Relaxed structures from a DFT study of the aqueous cleavage of the Si-C bond of Si(OH)3-CH(SiH3)2 (a cluster model of SiC or SiCO) by acid hydrolysis with H3O⁺; 3 further explicit waters

They can include metastable forms and fragments. Learned potentials proposed many of the starting structures.

The reactants' complex (1 C, 19 H, 7 O and 3 Si atoms, charge +1, singlet), relaxed in B3LYP-D4 in a continuum of water:
30
pbc="F F F"
O -0.389 -0.075 -1.258
Si 0.214 0.694 0.041
O 1.448 -0.235 0.633
O -0.874 0.766 1.289
C 0.775 2.375 -0.487
Si 2.43 2.371 -1.39
Si -0.534 3.317 -1.463
O -2.095 -2.219 -1.082
O 1.465 -2.968 0.458
O -0.989 -3.231 1.073
O -1.476 -1.434 2.81
H -2.07 -2.796 -1.864
H 1.949 0.077 1.403
H -1.64 1.357 1.219
H 0.939 2.954 0.442
H 3.539 2.057 -0.455
H 2.424 1.363 -2.48
H 2.685 3.705 -1.993
H -0.538 2.878 -2.881
H -1.888 3.084 -0.895
H -0.246 4.772 -1.42
H -3.027 -1.958 -0.984
H -0.893 -1.471 3.585
H -0.993 -0.85 -1.18
H 1.57 -1.987 0.518
H 2.085 -3.34 1.104
H -1.469 -2.906 0.248
H 0.022 -3.175 0.854
H -1.177 -2.532 1.814
H -1.247 -0.595 2.341

The products' complex (1 C, 19 H, 7 O and 3 Si atoms, charge +1, singlet), relaxed in B3LYP-D4 in a continuum of water:
30
pbc="F F F"
O -1.596 -1.083 -1.224
Si -2.195 0.442 -1.233
O -3.22 0.759 -0.011
O -3.106 0.773 -2.541
C 0.628 -0.495 1.566
Si -0.56 -1.861 2.042
Si 0.314 1.188 2.318
O 1.603 0.536 -1.905
O -0.812 1.332 -1.161
O 0.963 -1.916 -1.854
O 3.419 1.122 -0.188
H -2.217 -1.828 -1.226
H -2.924 0.643 0.904
H -2.735 0.643 -3.427
H 1.651 -0.813 1.835
H -1.971 -1.427 1.868
H -0.339 -3.077 1.218
H -0.377 -2.232 3.471
H 1.268 2.195 1.779
H 0.477 1.15 3.796
H -1.066 1.654 2.024
H 0.606 -0.385 0.471
H 1.452 -0.491 -1.885
H 2.316 0.783 -1.211
H -0.879 2.296 -1.076
H 0.724 0.923 -1.612
H 1.355 -2.402 -1.111
H 0.028 -1.748 -1.592
H 4.128 1.66 -0.575
H 3.063 1.661 0.539

An intermediate (1 C, 19 H, 7 O and 3 Si atoms, charge +1, singlet), relaxed in B3LYP-D4 in a continuum of water:
30
pbc="F F F"
O -0.955 -0.687 -1.644
Si -0.988 -1.314 -0.185
O -2.443 -1.573 0.398
O 0.052 -2.419 0.281
C -0.207 0.474 1.015
Si -1.184 1.888 0.188
Si 0.889 1.258 2.397
O 3.039 0.385 -0.944
O 1.183 -0.11 -2.909
O -4.605 -0.58 -0.643
O 2.565 -1.948 0.442
H -0.088 -0.482 -2.157
H -3.278 -1.16 0.001
H 1.062 -2.25 0.332
H -0.724 -0.233 1.694
H -0.392 2.344 -0.973
H -1.305 2.987 1.177
H -2.535 1.449 -0.216
H 1.801 0.212 2.906
H 0 1.76 3.466
H 1.649 2.367 1.776
H 3.954 0.454 -1.263
H 2.77 -1.089 -0.001
H 2.868 1.228 -0.494
H 1.515 -0.855 -3.434
H 1.889 0.078 -2.243
H -4.586 0.391 -0.654
H -5.398 -0.808 -0.13
H 0.642 0.054 0.446
H 2.807 -1.821 1.372

An intermediate (1 C, 19 H, 7 O and 3 Si atoms, charge +1, singlet), relaxed in B3LYP-D4 in a continuum of water:
30
pbc="F F F"
O -0.764 0.179 -1.063
Si -0.212 -1.312 -0.937
O 1.123 -1.665 -1.707
O -1.235 -2.524 -0.809
C 0.869 1.109 1.904
Si 0.104 -0.563 2.013
Si 2.722 1.187 1.574
O -3.659 -1.996 0.076
O 2.724 0.155 -2.494
O 1.112 2.207 -1.732
O -3.162 0.709 -0.386
H 0.356 1.631 -1.494
H 1.797 -0.946 -2.018
H -2.171 -2.381 -0.466
H 0.67 1.609 2.871
H -1.37 -0.612 2.045
H 0.443 -1.293 0.661
H 0.733 -1.513 2.951
H 3.138 2.596 1.373
H 3.064 0.399 0.366
H 3.46 0.621 2.731
H 0.336 1.681 1.127
H -4.378 -2.409 -0.43
H -3.806 -2.265 0.998
H 3.517 0.165 -1.935
H 2.23 0.985 -2.26
H -3.204 1.231 0.431
H 0.789 2.761 -2.459
H -3.502 -0.184 -0.144
H -1.725 0.439 -0.788
